Relaxed structures from a DFT study of these cases:
- cleavage on the (10-10) plane of WC (P-6m2); WC-type structure
- the (10-10) surface of WC (P-6m2); WC-type structure, cut between atomic planes 1.68 Å apart, with C outermost on one side and W on the other

They can include metastable forms, forms that only their symmetry keeps from distorting, and reference structures, such as a clean host or a free molecule. Many lattices were held, and may come from another functional. Learned potentials proposed many of the starting structures, and made any amorphous part.

A slab (7 C and 7 W atoms), relaxed in r2SCAN with the first 4 atoms held:
14
Lattice="2.8356 0 0 0 2.9118 0 0 0 28.5" pbc="T T F"
C 1.418 0 12.134
W 0 0 13.815
C 1.418 1.456 14.656
W 0 1.456 16.337
W 0 1.456 6.312
C 1.418 0 7.077
W 0 0 8.77
C 1.418 1.456 9.614
W 0 1.456 11.295
C 1.418 0 17.177
W 0 0 18.86
C 1.418 1.456 19.687
W 0 1.456 21.405
C 1.418 0 22.01

A slab (7 C and 7 W atoms), relaxed in r2SCAN with the first 4 atoms held:
14
Lattice="2.8356 0 0 0 2.9118 0 0 0 28.5" pbc="T T F"
C 1.418 2.911 12.134
W 0 2.911 13.815
C 1.418 1.455 14.656
W 0 1.455 16.337
C 0.04 2.911 6.124
W 1.462 1.455 6.578
W 0.002 2.911 8.76
C 1.421 1.455 9.606
W 0.001 1.455 11.292
C 1.416 2.911 17.177
W 2.832 2.911 18.86
C 1.414 1.455 19.688
W 2.831 1.455 21.406
C 1.413 2.911 22.011
